Relaxed structures from a DFT study of an N vacancy near the interface of SiO2 on Si3N4

They can include metastable forms and reference structures, such as a clean host or a free molecule. Learned potentials proposed many of the starting structures, and made any amorphous part.

A periodic cell (H11N80O75Si97, charge -3), relaxed in HSE06:
263
Lattice="11.3 0 0 0 11.3 0 0.0291 0.0511 25.4063" pbc="T T T"
O 9.066 5.833 0.336
N 1.758 6.413 0.31
Si 6.824 8.693 0.276
O 6.316 10.233 0.311
N 10.679 7.821 0.424
Si 3.179 9.687 0.4
O 10.432 10.56 0.356
O 5.077 5.922 0.639
Si 9.504 2.123 0.731
N 4.173 8.306 0.807
O 10.964 2.825 0.9
N 1.636 9.174 0.928
Si 1.077 1.95 0.999
Si 6.186 4.787 0.965
Si 3.492 3.778 1.207
N 3.716 11.069 1.173
N 8.203 3.017 1.317
O 2.525 2.491 1.438
Si 10.037 6.542 1.429
N 5.146 3.518 1.475
Si 5.395 10.895 1.467
N 6.643 7.927 1.805
N 9.131 0.782 1.895
Si 1.555 6.014 1.941
Si 10.548 11.057 1.939
N 6.08 1.036 1.96
N 11.223 5.413 1.976
N 0.618 0.811 2.176
Si 7.644 1.577 2.218
N 2.765 4.881 2.276
N 7.148 5.282 2.342
Si 5.018 8.31 2.372
Si 1.254 9.033 2.639
Si 5.395 2.443 2.818
Si 8.045 3.9 2.805
Si 7.423 6.898 2.934
N 9.193 7.036 2.915
N 10.917 9.656 2.852
N 5.161 9.898 2.872
H 10.178 8.977 2.99
N 1.527 7.363 3.076
Si 3.715 10.93 3.165
Si 11.061 4.516 3.446
H 3.785 6.566 3.366
N 7.018 2.671 3.484
N 0.969 3.32 3.626
N 4.431 7.296 3.631
N 2.289 9.958 3.598
N 9.524 3.803 3.72
Si 0.68 1.623 3.783
N 4.02 2.836 3.806
Si 2.631 3.989 3.787
H 9.682 1.799 4.06
N 10.427 1.226 4.416
N 11.249 5.875 4.64
Si 9.746 6.641 4.566
N 6.843 7.299 4.56
Si 1.525 6.661 4.716
N 2.573 5.346 4.796
N 1.89 1.081 4.864
Si 5.242 7.065 5.13
Si 1.875 10.658 5.111
Si 3.203 2.181 5.226
N 8.518 5.505 5.154
H 7.374 2.492 5.261
Si 9.072 3.945 5.457
N 0.286 10.398 5.7
Si 10.26 0.305 5.794
N 9.296 7.759 5.836
Si 7.815 6.812 5.901
N 8.063 2.68 5.998
N 4.893 5.55 5.96
Si 3.357 4.637 6.193
N 1.933 7.563 6.159
H 11.025 4.754 6.311
N 3.032 10.122 6.315
N 8.887 10.69 6.296
N 5.056 8.196 6.503
H 5.499 10.687 6.478
N 4.096 1.577 6.574
N 10.277 4.143 6.616
Si 3.361 8.481 6.766
Si 9.279 9.085 6.882
Si 4.228 11.209 6.98
N 10.714 0.863 7.326
Si 5.8 5.248 7.398
N 7.015 6.543 7.374
Si 0.336 10.64 7.388
N 2.202 5.132 7.485
Si 7.441 2.483 7.6
Si 4.388 3.009 7.554
N 6.092 3.544 7.702
Si 1.838 6.754 7.744
N 7.674 9.146 7.72
Si 6.312 8.11 7.802
Si 7.913 10.894 7.774
N 6.761 0.901 8.001
N 10.75 9.281 7.967
N 1.601 0.202 8.164
Si 10.292 3.757 8.246
N 3.155 7.694 8.324
Si 0.51 1.47 8.445
N 0.616 3.121 8.374
N 8.933 2.724 8.533
Si 2.01 3.998 8.745
N 4.18 11.038 8.734
N 4.919 5.551 8.831
N 3.363 3.01 8.981
N 0.615 6.978 8.979
N 8.877 11.143 9.178
Si 0.26 8.623 9.305
Si 5.608 0.528 9.393
Si 4.286 7.002 9.418
N 5.599 8.137 9.43
Si 2.582 11.038 9.464
Si 9.389 1.443 9.572
H 5.227 4.922 9.56
N 10.239 4.876 9.555
N 1.701 9.579 9.892
N 11.048 1.224 9.991
H 9.341 4.953 10.006
N 1.691 4.802 10.248
Si 0.26 5.747 10.195
N 6.493 10.595 10.236
N 5.213 1.697 10.453
Si 3.679 2.253 10.529
N 2.345 1.028 10.715
Si 8.037 11.158 10.652
Si 5.869 9.136 10.791
N 10.908 8.704 10.899
N 8.429 1.551 10.976
N 3.843 6.493 11.033
H 8.804 7.058 11.028
Si 0.654 0.871 11.364
Si 2.907 5.024 11.41
Si 1.169 9.241 11.471
N 3.615 3.505 11.808
N 11.167 6.269 11.844
Si 9.983 7.555 11.752
O 7.015 8.722 11.926
N 4.469 9.178 11.892
N 8.699 10.738 12.225
Si 3.759 7.649 12.293
N 0.905 10.683 12.307
N 2.039 8.054 12.431
Si 9.077 1.152 12.469
N 10.772 1.604 12.604
O 2.235 5.479 12.841
Si 1.139 6.658 12.939
O 5.649 4.736 12.953
Si 7.416 9.935 12.966
N 6.083 11.067 13.036
Si 4.542 3.548 13.265
N 9.623 8.181 13.31
Si 4.601 10.255 13.271
H 10.124 9.053 13.444
O 3.254 11.126 13.52
O 8.053 1.627 13.672
O 5.414 2.272 13.693
N 4.679 7.063 13.741
Si 1.69 10.767 13.796
Si 6.514 1.153 13.938
Si 6.027 5.975 13.906
O 7.485 6.748 13.907
Si 0.124 1.911 14.116
O 1.208 3.101 14.177
O 0.804 6.929 14.525
Si 8.425 7.963 14.5
O 0.936 0.605 14.635
N 7.564 9.443 14.628
O 3.624 3.781 14.652
O 1.504 9.476 14.726
N 4.839 9.56 14.874
O 10.294 2.237 15.211
Si 4.52 7.934 15.214
O 6.208 5.194 15.335
Si 2.258 3.324 15.398
O 6.415 0.534 15.461
Si 1.531 8.051 15.452
Si 6.282 10.201 15.585
O 3.05 7.64 15.802
O 9.123 7.794 15.955
O 2.422 1.919 16.258
O 5.614 7.427 16.336
O 1.526 4.402 16.426
Si 6.329 6.011 16.71
Si 10.271 2.037 16.798
O 10.485 5.809 16.832
O 0.855 8.25 16.905
O 8.77 1.613 17.143
Si 9.299 6.828 17.228
O 6.151 9.975 17.209
O 0.094 0.992 17.283
O 7.819 6.151 17.344
Si 1.702 0.928 17.368
Si 0.229 4.705 17.381
O 1.978 10.607 17.497
O 10.619 3.395 17.568
O 5.492 5.16 17.76
Si 1.246 9.274 18.109
O 4.705 2.828 18.384
Si 7.993 1.808 18.531
O 7.295 3.27 18.617
O 9.671 7.543 18.65
Si 5.848 10.793 18.572
O 4.402 0.199 18.738
O 6.854 0.721 18.656
O 2.283 1.595 18.732
Si 5.823 3.944 18.749
O 11.12 9.714 18.747
O 0.66 5.16 18.854
Si 3.847 1.673 19.128
O 2.134 8.44 19.208
Si 9.988 8.872 19.545
O 9.076 1.473 19.672
O 8.573 9.617 19.743
O 6.047 9.866 19.891
O 5.761 4.659 20.186
O 3.863 6.605 20.247
Si 0.775 5.004 20.455
Si 2.527 7.511 20.504
O 3.945 2.131 20.67
O 1.886 3.851 20.682
Si 7.376 9.872 20.824
O 1.331 6.47 20.908
Si 4.866 5.644 21.11
O 10.584 8.762 21.056
Si 8.976 1.003 21.22
O 10.666 4.567 21.175
O 7.654 0.061 21.454
Si 3.147 3.264 21.509
O 10.22 0.061 21.621
O 2.863 8.488 21.75
O 8.952 2.447 21.953
O 4.019 4.552 21.962
O 5.839 6.552 21.991
O 7.278 8.741 21.963
Si 10.822 9.957 22.169
Si 10.053 3.583 22.361
O 1.098 10.257 22.383
O 2.647 2.464 22.787
O 11.29 2.692 22.846
Si 6.827 7.467 22.894
Si 2.156 9.2 23.021
O 8.128 6.58 23.285
O 10.115 9.46 23.514
Si 1.366 2.93 23.636
O 9.367 4.399 23.562
O 1.419 4.611 23.684
O 1.222 8.129 23.798
O 3.638 6.574 23.95
O 3.164 9.804 24.125
N 6.072 7.906 24.35
Si 8.391 5.398 24.384
Si 2.519 5.503 24.529
H 9.375 1.717 24.751
O 1.346 1.829 24.809
O 6.996 4.757 24.902
O 3.354 4.239 25.068
Si 4.693 7.188 25.075
Si 9.924 9.235 25.114
O 8.39 8.883 25.292
Si 1.042 7.943 25.403

A periodic cell (H22N161O150Si194, charge +1), relaxed in HSE06:
527
Lattice="11.3 11.3 0 -11.3 11.3 0 0.0291 0.0511 25.4063" pbc="T T T"
O 6.276 10.192 0.127
Si 6.848 8.677 0.212
N 1.742 6.495 0.258
Si -4.479 8.746 0.334
Si -8.148 9.661 0.303
Si 3.176 9.752 0.314
O 10.519 10.592 0.283
O -2.265 17.182 0.32
O -2.284 5.885 0.375
N -0.63 7.901 0.443
O -5.028 10.295 0.436
O -0.902 10.647 0.439
N 1.779 17.741 0.354
N -0.605 19.159 0.434
O 5.043 5.983 0.638
Si -1.662 2.278 0.683
N 4.174 8.394 0.779
Si -1.869 13.447 0.772
O 5.028 17.26 0.839
N -7.12 8.373 0.869
N 1.642 9.267 0.891
Si -5.112 16.175 0.934
N 1.627 20.51 0.906
Si 1.167 2.021 0.979
O -0.205 2.947 0.965
O -0.404 14.144 0.95
Si 3.53 3.875 1.079
N 3.75 11.163 1.103
Si 1.024 13.307 1.064
Si 6.125 16.092 1.109
N -7.657 11.08 1.175
N -2.997 3.111 1.292
Si 5.483 10.921 1.295
Si 3.445 15.081 1.339
Si -1.277 6.603 1.415
O -8.671 13.854 1.437
N -3.168 14.349 1.367
Si -1.305 17.892 1.401
Si -5.917 11.01 1.545
N -6.157 14.909 1.486
N 6.271 12.331 1.655
O 2.452 13.835 1.653
N 5.068 14.806 1.75
N 6.617 8.015 1.798
Si 10.616 11.14 1.836
N 9.279 12.194 1.805
Si 1.542 6.117 1.877
N -4.672 8.015 1.909
N -0.068 5.484 1.978
Si -0.794 11.126 2.019
N -2.243 12.124 1.997
N -0.122 16.762 1.993
Si 1.497 17.377 1.967
N 0.739 0.842 2.145
N 2.776 4.974 2.143
N -5.326 12.427 2.147
Si 7.782 12.909 2.074
Si 5.01 8.411 2.348
N 0.583 12.182 2.257
Si -3.707 12.957 2.319
N -4.179 16.663 2.323
N -4.17 5.284 2.443
Si -6.286 8.337 2.433
N 2.706 16.235 2.353
Si 1.29 9.145 2.594
Si 1.087 20.37 2.567
Si -3.224 3.899 2.815
N 5.169 10.044 2.802
Si -7.866 10.541 2.781
Si 5.526 13.456 2.75
Si -3.293 15.296 2.82
N -0.472 21.053 2.816
N -2.112 7.077 2.922
N -0.337 9.723 2.902
Si 3.729 11.016 2.892
Si -5.923 13.949 2.885
Si -3.922 18.27 2.912
N -2.156 18.416 2.88
H -1.248 20.4 2.875
Si -3.87 6.915 2.986
H -1.044 9.007 3.025
N -6.289 10.008 2.975
N 1.544 7.464 3.055
N 1.413 18.775 3.073
H 3.685 6.764 3.326
Si -0.217 4.551 3.425
N 7.097 13.858 3.416
N 2.361 10.162 3.515
Si -0.332 15.895 3.465
H 3.694 18.016 3.508
N 1.041 3.357 3.622
Si 2.637 4.074 3.569
N 4.401 7.405 3.627
N -9.173 10.023 3.593
N 4.296 12.564 3.638
N -4.333 14.108 3.551
N -1.734 3.807 3.726
N -6.904 7.41 3.728
N -1.822 15.136 3.729
Si 0.82 1.648 3.752
N 0.863 14.709 3.763
Si 0.692 12.98 3.857
N -7.317 14.234 3.905
Si 2.368 15.515 3.871
H -1.417 1.919 4.063
H -1.578 13.178 4.137
N -0.717 1.289 4.433
Si -1.559 6.656 4.55
N 6.784 7.333 4.55
N -0.85 12.573 4.481
Si -1.659 18.001 4.516
N -0.051 5.897 4.624
N -4.449 7.34 4.606
N -0.155 17.277 4.647
N 2.54 5.363 4.663
Si 1.492 6.713 4.664
N 2.413 16.947 4.743
Si 1.334 18.188 4.741
N -9.131 12.439 4.794
N 1.955 12.414 4.906
N 3.419 14.803 5.015
N -2.803 5.511 5.11
Si 5.198 7.074 5.121
Si 1.879 10.685 5.104
Si 3.517 13.137 5.117
N -2.882 16.835 5.077
Si -6.031 7.165 5.196
Si -9.387 10.74 5.176
H 7.462 13.733 5.192
H -3.949 13.833 5.268
Si -2.207 3.975 5.451
Si -7.959 13.644 5.469
Si -2.284 15.31 5.462
N 0.316 10.398 5.689
N 0.343 21.765 5.703
Si -1.024 11.591 5.806
Si 10.296 11.642 5.781
N -2.065 19.067 5.813
Si -3.464 6.803 5.926
N -1.981 7.73 5.855
Si -3.543 18.129 5.887
N 4.815 5.503 5.999
N -3.246 14.007 5.993
N 8.108 13.972 5.954
Si 3.31 16.27 5.975
N 4.874 16.938 6.032
Si 3.223 4.764 6.086
N 1.933 7.552 6.124
N -8.189 10.142 6.238
N 3.049 10.091 6.244
N 1.87 18.993 6.211
N -2.381 10.654 6.283
N 8.935 10.685 6.253
H -0.353 4.896 6.369
H -5.734 10.723 6.366
H -0.476 16.308 6.374
N 5.037 8.165 6.507
H 5.521 10.596 6.459
N -6.213 8.263 6.556
N -1.068 4.24 6.653
N 4.173 12.791 6.683
N -7.103 12.894 6.746
N -1.147 15.607 6.662
Si -7.922 8.514 6.804
Si 3.352 8.456 6.75
Si -1.98 9.056 6.893
Si -2.026 20.374 6.862
Si 4.249 11.088 6.987
Si -6.995 11.168 6.952
N -0.589 0.866 7.338
N -0.571 12.135 7.337
N 2.188 5.162 7.423
N -4.277 6.519 7.388
Si 0.363 10.631 7.394
Si -5.525 16.538 7.424
N 2.289 16.463 7.378
Si 5.808 16.541 7.438
N -4.321 17.825 7.359
Si 0.315 21.942 7.408
Si 7.478 13.768 7.539
Si -3.815 13.775 7.59
N 6.069 14.815 7.625
Si 1.799 6.786 7.74
N -3.581 9.125 7.74
N 7.667 9.148 7.683
Si 7.967 10.882 7.723
N -5.205 14.837 7.728
Si 1.844 18.086 7.746
Si 6.305 8.104 7.812
Si -3.311 10.866 7.766
Si -4.946 8.104 7.856
N -4.498 12.152 7.937
N 6.789 12.155 7.894
N -0.562 20.564 7.935
N -0.524 9.27 7.954
N -9.674 11.504 8.128
N 1.64 11.505 8.144
Si 4.681 13.82 8.077
Si -6.6 13.881 8.179
Si -1.042 15.087 8.25
N 0.587 3.135 8.328
Si -1.044 3.778 8.264
N 3.13 7.699 8.309
N 0.592 14.451 8.262
N 3.186 18.979 8.325
Si 0.526 1.479 8.442
Si 0.538 12.788 8.419
N -2.38 2.709 8.513
N -2.352 13.996 8.522
Si 1.964 15.353 8.632
Si 1.939 4.059 8.696
N 4.204 10.83 8.711
N -7.081 10.854 8.677
N 4.876 5.546 8.828
N -8.027 14.411 8.938
N 3.274 14.375 8.869
N 4.925 16.823 8.854
N 0.593 18.242 8.932
N 0.572 6.959 8.956
N -2.411 11.139 9.198
N 8.863 11.139 9.164
Si 5.66 11.655 9.224
Si 0.239 8.608 9.322
Si -5.636 11.662 9.25
Si 0.233 19.891 9.288
Si 4.268 7.02 9.421
N 5.601 8.139 9.428
Si -8.707 10.965 9.42
Si 2.59 10.966 9.446
Si 4.318 18.299 9.441
N -5.661 8.127 9.461
N -1.089 4.863 9.59
Si -1.877 12.736 9.592
Si 9.399 12.732 9.567
N -1.073 16.159 9.587
H -6.034 16.321 9.602
H 5.288 16.265 9.617
N 5.101 13.146 9.697
N -6.208 13.141 9.759
N 1.685 20.845 9.846
N 1.685 9.552 9.879
N -0.228 1.214 9.975
N -0.2 12.559 9.976
H -1.946 4.847 10.121
N 1.683 4.831 10.209
Si 0.23 5.75 10.221
H -1.901 16.094 10.16
N 1.718 16.124 10.16
Si 0.256 17.034 10.201
N -4.826 10.63 10.293
N 6.467 10.629 10.275
Si 3.574 13.592 10.411
Si -7.744 13.587 10.457
Si -3.243 11.165 10.686
Si 8.049 11.156 10.662
N -8.903 12.283 10.661
N 2.413 12.297 10.67
Si -5.419 9.122 10.845
Si 5.862 9.124 10.818
N -0.399 8.691 10.91
N -0.393 19.969 10.878
N 3.85 6.493 11.02
N -2.854 12.861 10.98
N 8.436 12.851 10.964
N 3.875 17.785 11.029
H -2.495 18.325 11.031
H -2.502 7.049 11.052
Si 2.937 16.317 11.347
Si 0.641 0.834 11.376
Si 2.918 5.024 11.374
Si 0.658 12.16 11.381
Si 1.172 9.218 11.479
Si 1.177 20.498 11.451
N -7.647 14.774 11.739
N 3.687 14.777 11.699
Si -1.333 7.549 11.787
N -0.123 17.546 11.834
Si -1.324 18.827 11.761
N -0.139 6.263 11.856
O -4.243 8.736 11.928
O 7.044 8.729 11.896
N -6.82 9.164 11.902
N 4.469 9.168 11.89
N -2.59 10.75 12.24
N 8.709 10.735 12.212
Si -7.526 7.63 12.312
Si 3.762 7.637 12.308
N -10.351 10.656 12.269
N 0.955 10.683 12.284
N 2.039 8.02 12.403
N 2.046 19.307 12.383
Si 9.086 12.449 12.474
Si -2.213 12.463 12.495
N -0.512 1.578 12.587
N -0.511 12.892 12.595
O 2.237 5.435 12.802
O 2.243 16.715 12.773
Si 1.151 6.629 12.947
O -5.696 16.039 12.932
O 5.622 16.04 12.942
Si 1.162 17.912 12.928
Si -3.859 9.934 13.006
Si 7.436 9.922 12.977
N -5.206 11.061 13.023
N 6.095 11.055 13.005
Si 4.544 14.834 13.245
N -1.694 8.174 13.338
Si -6.682 10.24 13.301
Si 4.616 10.242 13.29
Si -6.769 14.837 13.269
N -1.687 19.459 13.308
H -1.126 8.989 13.539
O -8.03 11.123 13.491
O 3.277 11.134 13.498
H -1.123 20.279 13.503
O -5.887 13.541 13.591
O 5.423 13.536 13.563
N -6.636 7.053 13.748
N 4.658 7.056 13.739
O -3.256 12.935 13.67
O 8.052 12.923 13.653
Si -9.587 10.742 13.787
Si 1.72 10.76 13.8
Si -5.285 5.962 13.929
O -3.839 6.752 13.92
Si 6.518 12.437 13.929
Si -5.289 17.266 13.906
O -3.84 18.049 13.879
Si -4.788 12.443 13.951
Si 0.124 1.884 14.123
Si 0.126 13.191 14.13
O 1.194 3.084 14.179
O 1.202 14.384 14.174
O 0.834 6.909 14.523
Si -2.89 7.951 14.54
O 0.847 18.188 14.504
Si -2.887 19.24 14.507
O 3.604 3.742 14.624
N 7.566 9.437 14.627
O -10.363 11.868 14.607
O 0.938 11.879 14.624
O 3.613 15.03 14.6
N -3.739 9.447 14.655
O 1.544 9.442 14.681
O 1.539 20.724 14.669
N 4.848 9.549 14.871
N -6.456 9.55 14.885
O -1.034 2.175 15.187
Si -6.777 7.922 15.236
Si 4.52 7.924 15.229
O -1.032 13.484 15.194
O -5.116 5.168 15.343
O -5.101 16.47 15.316
Si 2.239 3.306 15.411
O 6.397 11.83 15.441
Si 2.254 14.599 15.402
Si 1.541 8.041 15.465
O -4.911 11.833 15.462
Si 1.544 19.322 15.451
Si -5.025 10.197 15.626
Si 6.283 10.194 15.603
O 3.057 7.633 15.828
O 3.059 18.922 15.826
O -2.185 19.071 15.948
O -2.187 7.799 15.984
O -8.895 13.197 16.248
O -5.659 7.417 16.323
O 5.646 7.415 16.307
O 2.424 13.198 16.251
O 1.528 4.398 16.429
O 1.535 15.688 16.417
Si -4.965 5.99 16.723
Si -4.963 17.286 16.7
Si -1.053 2.017 16.786
O -0.801 5.826 16.828
Si -1.052 13.32 16.794
O -0.782 17.124 16.834
O 0.828 8.276 16.886
O 0.837 19.552 16.876
O -2.547 12.888 17.148
O 8.746 12.91 17.143
O -5.169 9.973 17.236
O 6.143 9.983 17.215
Si -1.998 18.107 17.226
O 0.075 0.977 17.267
O -3.471 6.122 17.337
Si -1.999 6.819 17.251
O 0.089 12.297 17.28
O -3.47 17.409 17.321
Si 0.217 4.699 17.379
Si -9.619 12.215 17.371
Si 1.694 12.231 17.386
Si 0.232 15.989 17.374
O -0.697 3.391 17.518
O -9.33 10.596 17.478
O 1.96 10.61 17.506
O -0.71 14.699 17.52
O -5.828 16.458 17.741
O 5.487 16.472 17.785
Si 1.214 9.284 18.109
Si 1.232 20.568 18.088
O -6.627 14.12 18.36
O 4.693 14.153 18.43
Si -3.333 13.109 18.528
Si 7.98 13.119 18.536
Si -5.475 10.791 18.606
Si 5.832 10.807 18.579
O -4.036 14.567 18.586
O 7.289 14.582 18.63
O -1.65 18.837 18.645
O -1.642 7.53 18.68
O 4.386 11.513 18.735
O -4.46 12.01 18.678
O 6.845 12.027 18.668
O -9.044 12.89 18.731
O 2.272 12.916 18.74
Si -5.507 15.233 18.725
O -0.192 21.01 18.724
O -0.208 9.708 18.767
O -6.922 11.493 18.759
Si 5.823 15.259 18.781
O 0.607 5.14 18.869
O 0.663 16.401 18.861
Si -7.479 12.972 19.12
Si 3.836 12.982 19.146
O 2.105 8.434 19.189
O 2.117 19.724 19.184
Si -1.329 20.175 19.519
Si -1.332 8.863 19.573
O 8.564 9.63 19.733
O -2.259 12.812 19.689
O 9.067 12.796 19.681
O -2.753 9.592 19.793
O -5.279 9.864 19.927
O 6.028 9.872 19.893
O 3.846 6.621 20.228
O -5.579 15.942 20.168
O 5.781 15.983 20.222
O 3.857 17.89 20.241
Si 0.727 5.018 20.469
Si 2.504 7.515 20.477
Si 0.771 16.283 20.461
Si 2.515 18.789 20.465
O 1.822 3.853 20.705
O 3.929 13.412 20.701
O -7.383 13.453 20.659
O 1.871 15.134 20.741
Si 7.365 9.886 20.806
O 1.312 6.478 20.911
Si -3.951 9.881 20.856
O 1.322 17.759 20.898
O -0.72 20.078 21.034
Si 4.842 5.645 21.075
O -0.734 8.779 21.097
Si 4.854 16.947 21.127
O -0.678 4.605 21.234
Si -2.357 12.323 21.224
Si 8.954 12.321 21.221
O -0.628 15.854 21.213
Si 3.119 3.286 21.483
O -3.666 11.37 21.482
O 7.646 11.363 21.46
Si 3.151 14.553 21.535
O -1.1 11.395 21.619
O 10.209 11.391 21.641
O 2.844 8.512 21.719
O 2.862 19.772 21.722
O -2.384 2.457 21.978
O 3.973 4.585 21.951
O 5.826 6.538 21.971
O 7.272 8.748 21.951
O -4.068 8.774 22.039
O -2.354 13.749 21.997
O 4.012 15.855 21.99
O -5.536 6.585 22.063
Si -0.497 21.273 22.13
Si -0.496 10.004 22.166
Si -1.309 3.609 22.391
O 1.083 10.324 22.368
Si -1.245 14.874 22.385
O 1.083 21.562 22.388
Si 6.829 7.456 22.832
O -8.675 13.798 22.779
O 2.665 13.773 22.843
O -0.07 2.73 22.915
Si -4.52 7.489 22.929
O -0.017 13.997 22.937
Si 2.146 9.26 22.957
Si 2.147 20.496 22.957
O -3.16 17.888 23.249
O -3.252 6.573 23.355
O -1.19 20.735 23.485
Si 1.345 2.978 23.603
O -2.025 4.382 23.629
O -1.184 9.558 23.56
O -1.924 15.693 23.602
O 1.383 4.662 23.683
Si 1.38 14.239 23.668
O 1.208 8.21 23.771
O 1.457 15.915 23.768
O 1.261 19.42 23.792
O 3.623 6.661 23.923
O -8.123 9.807 24.082
O 3.166 9.869 24.072
O 3.687 17.855 24.055
N 6.107 7.868 24.33
Si -2.911 16.719 24.348
Si -2.991 5.392 24.444
N -5.229 7.928 24.449
Si 2.498 5.579 24.454
Si 2.555 16.786 24.595
H -1.746 1.873 24.707
O 1.393 1.886 24.808
H -2.006 13.009 24.809
O 1.403 13.206 24.912
O -4.313 16.095 24.895
O 3.383 4.313 24.961
O -4.395 4.784 25.038
Si 4.686 7.243 25.042
Si -1.389 9.334 25.142
Si -1.352 20.57 25.074
Si -6.583 7.18 25.17
O 3.385 15.539 25.206
Si 1.021 8.026 25.358
O 8.43 8.931 25.371
O -2.925 8.997 25.382
Si 1.04 19.238 25.373
